Relaxed structures from a DFT study of Os on Ru's site at the coherent twin boundary on (10-12) in Ru (P63/mmc)

They can include metastable forms and reference structures, such as a clean host or a free molecule. Learned potentials proposed many of the starting structures, and made any amorphous part.

A guest at one site (OsRu263), relaxed in r2SCAN:
264
Lattice="8.1128 -6.3332 0 8.1128 6.3332 0 0 0 34.8499" pbc="T T T"
Ru 2.704 -0.398 0.459
Ru 5.408 -0.398 0.459
Ru 8.113 -0.398 0.459
Ru 10.817 -0.398 0.459
Ru 13.521 -0.398 0.459
Ru 8.113 5.936 0.459
Ru 5.408 -4.147 0.978
Ru 8.113 -4.146 0.978
Ru 10.817 -4.146 0.978
Ru 5.409 2.186 0.978
Ru 8.113 2.187 0.978
Ru 10.817 2.187 0.978
Ru 4.057 -2.139 2.015
Ru 6.76 -2.139 2.014
Ru 9.465 -2.14 2.014
Ru 12.17 -2.139 2.014
Ru 6.761 4.195 2.015
Ru 9.465 4.195 2.015
Ru 1.352 0.454 2.556
Ru 4.057 0.455 2.557
Ru 6.761 0.455 2.555
Ru 9.465 0.454 2.556
Ru 12.169 0.455 2.555
Ru 14.873 0.455 2.557
Ru 5.409 -3.86 3.613
Ru 8.112 -3.86 3.614
Ru 10.818 -3.86 3.614
Ru 5.408 2.473 3.613
Ru 8.113 2.473 3.614
Ru 10.817 2.473 3.614
Ru 2.704 -1.271 4.109
Ru 5.409 -1.272 4.108
Ru 8.113 -1.271 4.105
Ru 10.816 -1.271 4.105
Ru 13.521 -1.272 4.108
Ru 8.113 5.062 4.109
Ru 1.352 0.719 5.187
Ru 4.057 0.717 5.187
Ru 6.76 0.719 5.186
Ru 9.465 0.719 5.181
Ru 12.169 0.719 5.186
Ru 14.873 0.717 5.187
Ru 4.058 -3.032 5.716
Ru 6.76 -3.035 5.718
Ru 9.465 -3.035 5.716
Ru 12.17 -3.035 5.718
Ru 6.76 3.301 5.716
Ru 9.465 3.3 5.719
Ru 2.703 -1.035 6.688
Ru 5.409 -1.036 6.687
Ru 8.109 -1.035 6.685
Ru 10.821 -1.035 6.685
Ru 13.521 -1.036 6.687
Ru 8.114 5.298 6.688
Ru 8.113 -4.639 7.329
Ru 2.704 1.694 7.329
Ru 5.409 1.694 7.33
Ru 8.115 1.695 7.33
Ru 10.815 1.695 7.33
Ru 13.521 1.694 7.33
Ru 6.757 -2.751 8.64
Ru 12.173 -2.751 8.64
Ru 4.056 -2.747 8.64
Ru 9.465 -2.748 8.64
Ru 1.352 -0.157 8.64
Ru 4.056 -0.159 8.64
Ru 6.755 -0.159 8.64
Os 9.465 -0.16 8.64
Ru 12.175 -0.159 8.64
Ru 14.874 -0.159 8.64
Ru 6.761 3.586 8.64
Ru 9.465 3.59 8.64
Ru 5.409 1.694 9.95
Ru 8.115 1.695 9.949
Ru 10.815 1.695 9.949
Ru 13.521 1.694 9.95
Ru 8.113 -4.639 9.95
Ru 2.704 1.694 9.95
Ru 2.703 -1.035 10.591
Ru 5.409 -1.036 10.592
Ru 8.109 -1.035 10.594
Ru 10.821 -1.035 10.594
Ru 13.521 -1.036 10.592
Ru 8.114 5.298 10.591
Ru 4.058 -3.032 11.564
Ru 6.76 -3.035 11.561
Ru 9.465 -3.035 11.563
Ru 12.17 -3.035 11.561
Ru 6.76 3.301 11.564
Ru 9.465 3.3 11.56
Ru 1.352 0.719 12.092
Ru 4.057 0.717 12.092
Ru 6.76 0.719 12.094
Ru 9.465 0.719 12.098
Ru 12.169 0.719 12.094
Ru 14.873 0.717 12.092
Ru 2.704 -1.271 13.171
Ru 5.409 -1.272 13.171
Ru 8.113 -1.271 13.174
Ru 10.816 -1.271 13.174
Ru 13.521 -1.272 13.171
Ru 8.113 5.062 13.171
Ru 5.409 -3.86 13.666
Ru 8.112 -3.86 13.666
Ru 10.818 -3.86 13.666
Ru 5.408 2.473 13.666
Ru 8.113 2.473 13.665
Ru 10.817 2.473 13.665
Ru 1.352 0.454 14.723
Ru 4.057 0.455 14.722
Ru 6.761 0.455 14.724
Ru 9.465 0.454 14.724
Ru 12.169 0.455 14.724
Ru 14.873 0.455 14.722
Ru 4.057 -2.139 15.264
Ru 6.76 -2.139 15.265
Ru 9.465 -2.14 15.265
Ru 12.17 -2.139 15.265
Ru 6.761 4.195 15.264
Ru 9.465 4.195 15.264
Ru 5.408 -4.147 16.301
Ru 8.113 -4.146 16.301
Ru 10.817 -4.146 16.301
Ru 5.409 2.186 16.301
Ru 8.113 2.187 16.301
Ru 10.817 2.187 16.301
Ru 2.704 -0.398 16.82
Ru 5.408 -0.398 16.82
Ru 8.113 -0.398 16.821
Ru 10.817 -0.398 16.821
Ru 13.521 -0.398 16.82
Ru 8.113 5.936 16.82
Ru 4.056 -2.418 17.887
Ru 6.761 -2.418 17.887
Ru 9.465 -2.418 17.887
Ru 12.169 -2.418 17.887
Ru 6.761 3.915 17.887
Ru 9.465 3.915 17.887
Ru 6.761 -5.002 18.406
Ru 9.465 -5.002 18.406
Ru 4.056 1.332 18.406
Ru 6.761 1.331 18.406
Ru 9.465 1.332 18.406
Ru 12.169 1.331 18.406
Ru 2.704 -0.677 19.443
Ru 5.408 -0.677 19.443
Ru 8.113 -0.677 19.443
Ru 10.817 -0.677 19.443
Ru 13.521 -0.677 19.443
Ru 8.113 5.657 19.443
Ru 5.409 -3.27 19.984
Ru 8.113 -3.27 19.984
Ru 10.817 -3.27 19.984
Ru 5.408 3.063 19.984
Ru 8.113 3.064 19.984
Ru 10.817 3.064 19.984
Ru 1.352 1.045 21.041
Ru 4.056 1.045 21.041
Ru 6.761 1.045 21.041
Ru 9.465 1.045 21.041
Ru 12.169 1.045 21.041
Ru 14.874 1.045 21.041
Ru 4.056 -1.544 21.536
Ru 6.761 -1.544 21.536
Ru 9.465 -1.544 21.536
Ru 12.169 -1.544 21.536
Ru 6.761 4.789 21.536
Ru 9.465 4.789 21.536
Ru 5.408 -3.534 22.614
Ru 8.113 -3.534 22.614
Ru 10.817 -3.534 22.614
Ru 5.409 2.799 22.614
Ru 8.113 2.799 22.614
Ru 10.817 2.799 22.614
Ru 8.113 -6.115 23.146
Ru 2.704 0.218 23.146
Ru 5.408 0.218 23.146
Ru 8.113 0.218 23.146
Ru 10.817 0.218 23.146
Ru 13.521 0.218 23.146
Ru 4.056 -1.78 24.114
Ru 6.761 -1.78 24.114
Ru 9.465 -1.78 24.115
Ru 12.169 -1.78 24.114
Ru 6.761 4.553 24.114
Ru 9.465 4.554 24.114
Ru 6.761 -4.509 24.755
Ru 9.465 -4.509 24.755
Ru 4.056 1.824 24.755
Ru 6.761 1.824 24.755
Ru 9.465 1.824 24.755
Ru 12.169 1.824 24.755
Ru 5.409 -2.657 26.065
Ru 8.113 -2.657 26.065
Ru 10.817 -2.657 26.065
Ru 2.704 -0.068 26.065
Ru 5.409 -0.068 26.065
Ru 8.113 -0.068 26.065
Ru 10.817 -0.068 26.065
Ru 13.521 -0.068 26.065
Ru 5.409 3.677 26.065
Ru 8.113 3.677 26.065
Ru 10.817 3.677 26.065
Ru 8.113 6.265 26.065
Ru 6.761 -4.509 27.374
Ru 9.465 -4.509 27.374
Ru 4.056 1.824 27.374
Ru 6.761 1.824 27.374
Ru 9.465 1.824 27.374
Ru 12.169 1.824 27.374
Ru 4.056 -1.78 28.015
Ru 6.761 -1.78 28.015
Ru 9.465 -1.78 28.015
Ru 12.169 -1.78 28.015
Ru 6.761 4.553 28.015
Ru 9.465 4.554 28.015
Ru 8.113 -6.115 28.983
Ru 2.704 0.218 28.983
Ru 5.408 0.218 28.983
Ru 8.113 0.218 28.983
Ru 10.817 0.218 28.983
Ru 13.521 0.218 28.983
Ru 5.408 -3.534 29.515
Ru 8.113 -3.534 29.515
Ru 10.817 -3.534 29.515
Ru 5.409 2.799 29.515
Ru 8.113 2.799 29.515
Ru 10.817 2.799 29.515
Ru 4.056 -1.544 30.593
Ru 6.761 -1.544 30.593
Ru 9.465 -1.544 30.593
Ru 12.169 -1.544 30.593
Ru 6.761 4.789 30.593
Ru 9.465 4.789 30.593
Ru 1.352 1.045 31.088
Ru 4.056 1.045 31.088
Ru 6.761 1.045 31.088
Ru 9.465 1.045 31.088
Ru 12.169 1.045 31.088
Ru 14.874 1.045 31.088
Ru 5.409 -3.27 32.145
Ru 8.113 -3.27 32.145
Ru 10.817 -3.27 32.145
Ru 5.408 3.063 32.145
Ru 8.113 3.064 32.145
Ru 10.817 3.064 32.145
Ru 2.704 -0.677 32.686
Ru 5.408 -0.677 32.686
Ru 8.113 -0.677 32.686
Ru 10.817 -0.677 32.686
Ru 13.521 -0.677 32.686
Ru 8.113 5.657 32.686
Ru 6.761 -5.002 33.723
Ru 9.465 -5.002 33.723
Ru 4.056 1.332 33.723
Ru 6.761 1.331 33.723
Ru 9.465 1.332 33.723
Ru 12.169 1.331 33.723
Ru 4.056 -2.418 34.242
Ru 6.761 -2.418 34.242
Ru 9.465 -2.418 34.242
Ru 12.169 -2.418 34.242
Ru 6.761 3.915 34.242
Ru 9.465 3.915 34.242

A guest at one site (OsRu263), relaxed in r2SCAN:
264
Lattice="8.1128 -6.3332 0 8.1128 6.3332 0 0 0 34.8499" pbc="T T T"
Ru 2.704 -0.398 0.461
Ru 5.409 -0.398 0.461
Ru 8.113 -0.398 0.461
Ru 10.817 -0.398 0.461
Ru 13.521 -0.398 0.461
Ru 8.113 5.936 0.461
Ru 5.408 -4.147 0.98
Ru 8.113 -4.147 0.98
Ru 10.817 -4.147 0.98
Ru 5.409 2.186 0.98
Ru 8.113 2.186 0.98
Ru 10.817 2.186 0.98
Ru 4.057 -2.139 2.017
Ru 6.761 -2.139 2.017
Ru 9.465 -2.139 2.018
Ru 12.169 -2.139 2.017
Ru 6.76 4.195 2.017
Ru 9.465 4.194 2.016
Ru 1.352 0.454 2.558
Ru 4.056 0.454 2.557
Ru 6.761 0.454 2.558
Ru 9.465 0.454 2.559
Ru 12.169 0.454 2.558
Ru 14.874 0.454 2.557
Ru 5.408 -3.861 3.615
Ru 8.113 -3.86 3.616
Ru 10.817 -3.86 3.616
Ru 5.409 2.472 3.615
Ru 8.113 2.473 3.616
Ru 10.817 2.473 3.616
Ru 2.704 -1.271 4.11
Ru 5.409 -1.272 4.11
Ru 8.113 -1.271 4.112
Ru 10.817 -1.271 4.112
Ru 13.521 -1.272 4.11
Ru 8.113 5.062 4.11
Ru 1.352 0.719 5.189
Ru 4.057 0.718 5.187
Ru 6.76 0.719 5.188
Ru 9.465 0.718 5.19
Ru 12.17 0.719 5.188
Ru 14.873 0.718 5.187
Ru 4.057 -3.033 5.72
Ru 6.759 -3.035 5.716
Ru 9.465 -3.031 5.726
Ru 12.171 -3.035 5.716
Ru 6.76 3.3 5.72
Ru 9.465 3.299 5.718
Ru 2.705 -1.036 6.689
Ru 5.409 -1.036 6.689
Ru 8.11 -1.038 6.693
Ru 10.82 -1.038 6.693
Ru 13.521 -1.036 6.689
Ru 8.112 5.297 6.689
Ru 8.112 -4.639 7.331
Ru 2.705 1.694 7.331
Ru 5.407 1.695 7.33
Ru 8.113 1.695 7.33
Ru 10.817 1.695 7.33
Ru 13.523 1.695 7.33
Os 9.465 -2.752 8.64
Ru 4.054 -2.746 8.64
Ru 6.767 -2.74 8.64
Ru 12.163 -2.74 8.64
Ru 1.352 -0.161 8.64
Ru 4.056 -0.159 8.64
Ru 6.757 -0.152 8.64
Ru 9.465 -0.156 8.64
Ru 12.172 -0.152 8.64
Ru 14.874 -0.159 8.64
Ru 6.763 3.587 8.64
Ru 9.465 3.586 8.64
Ru 8.112 -4.639 9.949
Ru 2.705 1.694 9.949
Ru 5.407 1.695 9.949
Ru 8.113 1.695 9.95
Ru 10.817 1.695 9.95
Ru 13.523 1.695 9.949
Ru 2.705 -1.036 10.591
Ru 5.409 -1.036 10.59
Ru 8.11 -1.038 10.586
Ru 10.82 -1.038 10.586
Ru 13.521 -1.036 10.59
Ru 8.112 5.297 10.591
Ru 4.057 -3.033 11.559
Ru 6.759 -3.035 11.563
Ru 9.465 -3.031 11.553
Ru 12.171 -3.035 11.563
Ru 6.76 3.3 11.559
Ru 9.465 3.299 11.561
Ru 1.352 0.719 12.09
Ru 4.057 0.718 12.092
Ru 6.76 0.719 12.091
Ru 9.465 0.718 12.09
Ru 12.17 0.719 12.091
Ru 14.873 0.718 12.092
Ru 2.704 -1.271 13.17
Ru 5.409 -1.272 13.169
Ru 8.113 -1.271 13.167
Ru 10.817 -1.271 13.167
Ru 13.521 -1.272 13.169
Ru 8.113 5.062 13.17
Ru 5.408 -3.861 13.665
Ru 8.113 -3.86 13.663
Ru 10.817 -3.86 13.663
Ru 5.409 2.472 13.665
Ru 8.113 2.473 13.663
Ru 10.817 2.473 13.663
Ru 1.352 0.454 14.721
Ru 4.056 0.454 14.722
Ru 6.761 0.454 14.721
Ru 9.465 0.454 14.721
Ru 12.169 0.454 14.721
Ru 14.874 0.454 14.722
Ru 4.057 -2.139 15.262
Ru 6.761 -2.139 15.262
Ru 9.465 -2.139 15.262
Ru 12.169 -2.139 15.262
Ru 6.76 4.195 15.262
Ru 9.465 4.194 15.263
Ru 5.408 -4.147 16.3
Ru 8.113 -4.147 16.299
Ru 10.817 -4.147 16.299
Ru 5.409 2.186 16.3
Ru 8.113 2.186 16.299
Ru 10.817 2.186 16.299
Ru 2.704 -0.398 16.818
Ru 5.409 -0.398 16.818
Ru 8.113 -0.398 16.818
Ru 10.817 -0.398 16.818
Ru 13.521 -0.398 16.818
Ru 8.113 5.936 16.818
Ru 4.056 -2.418 17.886
Ru 6.761 -2.418 17.885
Ru 9.465 -2.418 17.885
Ru 12.169 -2.418 17.885
Ru 6.761 3.915 17.886
Ru 9.465 3.915 17.886
Ru 6.761 -5.002 18.405
Ru 9.465 -5.002 18.405
Ru 4.056 1.331 18.405
Ru 6.761 1.331 18.405
Ru 9.465 1.331 18.405
Ru 12.169 1.331 18.405
Ru 2.704 -0.677 19.442
Ru 5.409 -0.677 19.442
Ru 8.113 -0.677 19.442
Ru 10.817 -0.677 19.442
Ru 13.521 -0.677 19.442
Ru 8.113 5.656 19.442
Ru 5.409 -3.27 19.983
Ru 8.113 -3.27 19.983
Ru 10.817 -3.27 19.983
Ru 5.409 3.063 19.983
Ru 8.113 3.063 19.983
Ru 10.817 3.063 19.983
Ru 1.352 1.045 21.04
Ru 4.056 1.045 21.04
Ru 6.761 1.045 21.04
Ru 9.465 1.045 21.04
Ru 12.169 1.045 21.04
Ru 14.874 1.045 21.04
Ru 4.056 -1.544 21.535
Ru 6.761 -1.544 21.535
Ru 9.465 -1.544 21.535
Ru 12.169 -1.544 21.535
Ru 6.761 4.789 21.535
Ru 9.465 4.789 21.535
Ru 5.409 -3.534 22.614
Ru 8.113 -3.534 22.614
Ru 10.817 -3.534 22.614
Ru 5.409 2.799 22.614
Ru 8.113 2.799 22.614
Ru 10.817 2.799 22.614
Ru 8.113 -6.115 23.145
Ru 2.704 0.218 23.145
Ru 5.409 0.218 23.145
Ru 8.113 0.218 23.145
Ru 10.817 0.218 23.145
Ru 13.521 0.218 23.145
Ru 4.056 -1.78 24.114
Ru 6.761 -1.78 24.114
Ru 9.465 -1.78 24.114
Ru 12.169 -1.78 24.114
Ru 6.761 4.554 24.114
Ru 9.465 4.553 24.114
Ru 6.761 -4.509 24.755
Ru 9.465 -4.509 24.755
Ru 4.056 1.824 24.755
Ru 6.761 1.824 24.755
Ru 9.465 1.824 24.755
Ru 12.169 1.824 24.755
Ru 5.409 -2.656 26.065
Ru 8.113 -2.656 26.065
Ru 10.817 -2.656 26.065
Ru 2.704 -0.067 26.065
Ru 5.409 -0.067 26.065
Ru 8.113 -0.067 26.065
Ru 10.817 -0.067 26.065
Ru 13.521 -0.067 26.065
Ru 5.409 3.677 26.065
Ru 8.113 3.677 26.065
Ru 10.817 3.677 26.065
Ru 8.113 6.266 26.065
Ru 6.761 -4.509 27.374
Ru 9.465 -4.509 27.374
Ru 4.056 1.824 27.374
Ru 6.761 1.824 27.374
Ru 9.465 1.824 27.374
Ru 12.169 1.824 27.374
Ru 4.056 -1.78 28.015
Ru 6.761 -1.78 28.015
Ru 9.465 -1.78 28.015
Ru 12.169 -1.78 28.015
Ru 6.761 4.554 28.015
Ru 9.465 4.553 28.015
Ru 8.113 -6.115 28.984
Ru 2.704 0.218 28.984
Ru 5.409 0.218 28.984
Ru 8.113 0.218 28.984
Ru 10.817 0.218 28.984
Ru 13.521 0.218 28.984
Ru 5.409 -3.534 29.516
Ru 8.113 -3.534 29.516
Ru 10.817 -3.534 29.516
Ru 5.409 2.799 29.516
Ru 8.113 2.799 29.515
Ru 10.817 2.799 29.515
Ru 4.056 -1.544 30.594
Ru 6.761 -1.544 30.594
Ru 9.465 -1.544 30.594
Ru 12.169 -1.544 30.594
Ru 6.761 4.789 30.594
Ru 9.465 4.789 30.594
Ru 1.352 1.045 31.089
Ru 4.056 1.045 31.089
Ru 6.761 1.045 31.089
Ru 9.465 1.045 31.089
Ru 12.169 1.045 31.089
Ru 14.874 1.045 31.089
Ru 5.409 -3.27 32.146
Ru 8.113 -3.27 32.147
Ru 10.817 -3.27 32.147
Ru 5.409 3.063 32.146
Ru 8.113 3.063 32.146
Ru 10.817 3.063 32.146
Ru 2.704 -0.677 32.687
Ru 5.409 -0.677 32.687
Ru 8.113 -0.677 32.687
Ru 10.817 -0.677 32.687
Ru 13.521 -0.677 32.687
Ru 8.113 5.656 32.687
Ru 6.761 -5.002 33.724
Ru 9.465 -5.002 33.725
Ru 4.056 1.331 33.724
Ru 6.761 1.331 33.725
Ru 9.465 1.331 33.724
Ru 12.169 1.331 33.725
Ru 4.056 -2.418 34.243
Ru 6.761 -2.418 34.244
Ru 9.465 -2.418 34.244
Ru 12.169 -2.418 34.244
Ru 6.761 3.915 34.243
Ru 9.465 3.915 34.244

A guest at one site (OsRu263), relaxed in r2SCAN:
264
Lattice="8.1128 -6.3332 0 8.1128 6.3332 0 0 0 34.8499" pbc="T T T"
Ru 2.704 -0.396 0.459
Ru 5.408 -0.397 0.459
Ru 8.113 -0.397 0.46
Ru 10.817 -0.397 0.459
Ru 13.521 -0.396 0.459
Ru 8.113 5.936 0.459
Ru 5.409 -4.145 0.979
Ru 8.113 -4.146 0.979
Ru 10.817 -4.145 0.979
Ru 5.408 2.187 0.979
Ru 8.113 2.188 0.979
Ru 10.817 2.187 0.979
Ru 4.056 -2.138 2.016
Ru 6.76 -2.137 2.016
Ru 9.465 -2.137 2.016
Ru 12.17 -2.138 2.016
Ru 6.761 4.196 2.016
Ru 9.465 4.196 2.016
Ru 1.351 0.455 2.556
Ru 4.056 0.455 2.557
Ru 6.76 0.456 2.557
Ru 9.465 0.456 2.557
Ru 12.169 0.455 2.557
Ru 14.874 0.455 2.556
Ru 5.409 -3.859 3.615
Ru 8.113 -3.859 3.612
Ru 10.816 -3.859 3.615
Ru 5.408 2.474 3.614
Ru 8.113 2.474 3.614
Ru 10.818 2.474 3.614
Ru 2.704 -1.272 4.109
Ru 5.407 -1.268 4.107
Ru 8.113 -1.271 4.109
Ru 10.818 -1.268 4.107
Ru 13.521 -1.272 4.109
Ru 8.113 5.064 4.109
Ru 1.353 0.722 5.189
Ru 4.056 0.719 5.188
Ru 6.761 0.72 5.187
Ru 9.465 0.72 5.187
Ru 12.17 0.719 5.188
Ru 14.873 0.722 5.189
Ru 4.057 -3.033 5.721
Ru 6.762 -3.029 5.722
Ru 9.463 -3.029 5.722
Ru 12.169 -3.033 5.721
Ru 6.76 3.3 5.719
Ru 9.465 3.3 5.719
Ru 2.707 -1.038 6.688
Ru 5.408 -1.032 6.688
Ru 8.113 -1.026 6.687
Ru 10.818 -1.032 6.688
Ru 13.519 -1.038 6.688
Ru 8.113 5.3 6.69
Os 8.113 -4.642 7.328
Ru 2.704 1.689 7.331
Ru 5.411 1.692 7.329
Ru 8.113 1.693 7.328
Ru 10.815 1.692 7.329
Ru 13.521 1.689 7.331
Ru 6.758 -2.754 8.631
Ru 9.467 -2.754 8.631
Ru 4.055 -2.75 8.638
Ru 12.17 -2.75 8.638
Ru 1.357 -0.163 8.642
Ru 4.054 -0.16 8.642
Ru 6.763 -0.16 8.641
Ru 9.463 -0.16 8.641
Ru 12.172 -0.16 8.642
Ru 14.868 -0.163 8.642
Ru 6.762 3.583 8.64
Ru 9.464 3.583 8.64
Ru 8.113 -4.639 9.949
Ru 5.409 1.693 9.948
Ru 8.113 1.692 9.949
Ru 10.817 1.693 9.948
Ru 2.706 1.694 9.951
Ru 13.52 1.694 9.951
Ru 2.706 -1.037 10.595
Ru 5.408 -1.036 10.592
Ru 8.113 -1.038 10.591
Ru 10.818 -1.036 10.592
Ru 13.519 -1.037 10.595
Ru 8.113 5.297 10.592
Ru 4.057 -3.035 11.561
Ru 6.76 -3.034 11.56
Ru 9.465 -3.034 11.56
Ru 12.169 -3.035 11.561
Ru 6.761 3.299 11.56
Ru 9.465 3.299 11.56
Ru 1.353 0.717 12.091
Ru 4.057 0.717 12.091
Ru 6.761 0.717 12.091
Ru 9.465 0.717 12.091
Ru 12.168 0.717 12.091
Ru 14.873 0.717 12.091
Ru 2.704 -1.272 13.172
Ru 5.409 -1.272 13.171
Ru 8.113 -1.272 13.17
Ru 10.817 -1.272 13.171
Ru 13.522 -1.272 13.172
Ru 8.113 5.061 13.171
Ru 5.409 -3.861 13.665
Ru 8.113 -3.862 13.665
Ru 10.817 -3.861 13.665
Ru 5.409 2.472 13.665
Ru 8.113 2.472 13.665
Ru 10.817 2.472 13.665
Ru 1.352 0.454 14.722
Ru 4.056 0.454 14.722
Ru 6.761 0.454 14.722
Ru 9.465 0.454 14.722
Ru 12.169 0.454 14.722
Ru 14.873 0.454 14.722
Ru 4.057 -2.139 15.263
Ru 6.761 -2.139 15.263
Ru 9.465 -2.139 15.263
Ru 12.169 -2.139 15.263
Ru 6.761 4.194 15.263
Ru 9.465 4.194 15.263
Ru 5.409 -4.147 16.3
Ru 8.113 -4.147 16.3
Ru 10.817 -4.147 16.3
Ru 5.409 2.186 16.301
Ru 8.113 2.186 16.3
Ru 10.817 2.186 16.301
Ru 2.704 -0.398 16.82
Ru 5.409 -0.398 16.82
Ru 8.113 -0.399 16.82
Ru 10.817 -0.398 16.82
Ru 13.521 -0.398 16.82
Ru 8.113 5.935 16.82
Ru 4.056 -2.418 17.886
Ru 6.761 -2.418 17.886
Ru 9.465 -2.418 17.886
Ru 12.169 -2.418 17.886
Ru 6.761 3.915 17.886
Ru 9.465 3.915 17.886
Ru 6.761 -5.002 18.405
Ru 9.465 -5.002 18.405
Ru 4.056 1.331 18.405
Ru 6.761 1.331 18.405
Ru 9.465 1.331 18.405
Ru 12.169 1.331 18.405
Ru 2.704 -0.677 19.443
Ru 5.409 -0.677 19.443
Ru 8.113 -0.677 19.442
Ru 10.817 -0.677 19.443
Ru 13.521 -0.677 19.443
Ru 8.113 5.656 19.443
Ru 5.409 -3.27 19.983
Ru 8.113 -3.27 19.983
Ru 10.817 -3.27 19.983
Ru 5.409 3.063 19.983
Ru 8.113 3.063 19.983
Ru 10.817 3.063 19.983
Ru 1.352 1.045 21.041
Ru 4.056 1.045 21.041
Ru 6.761 1.045 21.041
Ru 9.465 1.045 21.041
Ru 12.169 1.045 21.041
Ru 14.874 1.045 21.041
Ru 4.056 -1.545 21.535
Ru 6.761 -1.544 21.535
Ru 9.465 -1.544 21.535
Ru 12.169 -1.545 21.535
Ru 6.761 4.789 21.535
Ru 9.465 4.789 21.535
Ru 5.409 -3.534 22.614
Ru 8.113 -3.534 22.614
Ru 10.817 -3.534 22.614
Ru 5.409 2.799 22.614
Ru 8.113 2.799 22.614
Ru 10.817 2.799 22.614
Ru 8.113 -6.115 23.146
Ru 2.704 0.218 23.145
Ru 5.409 0.218 23.146
Ru 8.113 0.218 23.145
Ru 10.817 0.218 23.146
Ru 13.521 0.218 23.145
Ru 4.056 -1.78 24.114
Ru 6.761 -1.78 24.114
Ru 9.465 -1.78 24.114
Ru 12.169 -1.78 24.114
Ru 6.761 4.553 24.114
Ru 9.465 4.553 24.114
Ru 6.761 -4.509 24.755
Ru 9.465 -4.509 24.755
Ru 4.056 1.824 24.755
Ru 6.761 1.824 24.755
Ru 9.465 1.824 24.755
Ru 12.169 1.824 24.755
Ru 5.409 -2.656 26.065
Ru 8.113 -2.656 26.065
Ru 10.817 -2.656 26.065
Ru 2.704 -0.067 26.065
Ru 5.409 -0.067 26.064
Ru 8.113 -0.067 26.065
Ru 10.817 -0.067 26.064
Ru 13.521 -0.067 26.065
Ru 5.409 3.677 26.065
Ru 8.113 3.677 26.065
Ru 10.817 3.677 26.065
Ru 8.113 6.266 26.064
Ru 6.761 -4.509 27.374
Ru 9.465 -4.509 27.374
Ru 4.056 1.824 27.374
Ru 6.761 1.824 27.374
Ru 9.465 1.824 27.374
Ru 12.169 1.824 27.374
Ru 4.056 -1.779 28.015
Ru 6.761 -1.779 28.015
Ru 9.465 -1.779 28.015
Ru 12.169 -1.779 28.015
Ru 6.761 4.554 28.015
Ru 9.465 4.554 28.015
Ru 8.113 -6.115 28.984
Ru 2.704 0.218 28.984
Ru 5.409 0.218 28.984
Ru 8.113 0.218 28.984
Ru 10.817 0.218 28.984
Ru 13.521 0.218 28.984
Ru 5.409 -3.533 29.515
Ru 8.113 -3.534 29.515
Ru 10.817 -3.533 29.515
Ru 5.409 2.8 29.515
Ru 8.113 2.8 29.515
Ru 10.817 2.8 29.515
Ru 4.056 -1.544 30.594
Ru 6.761 -1.544 30.594
Ru 9.465 -1.544 30.594
Ru 12.169 -1.544 30.594
Ru 6.761 4.789 30.594
Ru 9.465 4.789 30.594
Ru 1.352 1.045 31.088
Ru 4.056 1.045 31.088
Ru 6.761 1.045 31.088
Ru 9.465 1.045 31.088
Ru 12.169 1.045 31.088
Ru 14.874 1.045 31.088
Ru 5.409 -3.269 32.146
Ru 8.113 -3.269 32.146
Ru 10.817 -3.269 32.146
Ru 5.409 3.064 32.146
Ru 8.113 3.064 32.146
Ru 10.817 3.064 32.146
Ru 2.704 -0.676 32.686
Ru 5.409 -0.676 32.686
Ru 8.113 -0.677 32.686
Ru 10.817 -0.676 32.686
Ru 13.521 -0.676 32.686
Ru 8.113 5.657 32.686
Ru 6.761 -5.001 33.724
Ru 9.465 -5.001 33.724
Ru 4.056 1.332 33.724
Ru 6.761 1.332 33.724
Ru 9.465 1.332 33.724
Ru 12.169 1.332 33.724
Ru 4.056 -2.417 34.243
Ru 6.761 -2.417 34.243
Ru 9.465 -2.417 34.243
Ru 12.169 -2.417 34.243
Ru 6.761 3.917 34.243
Ru 9.465 3.917 34.243
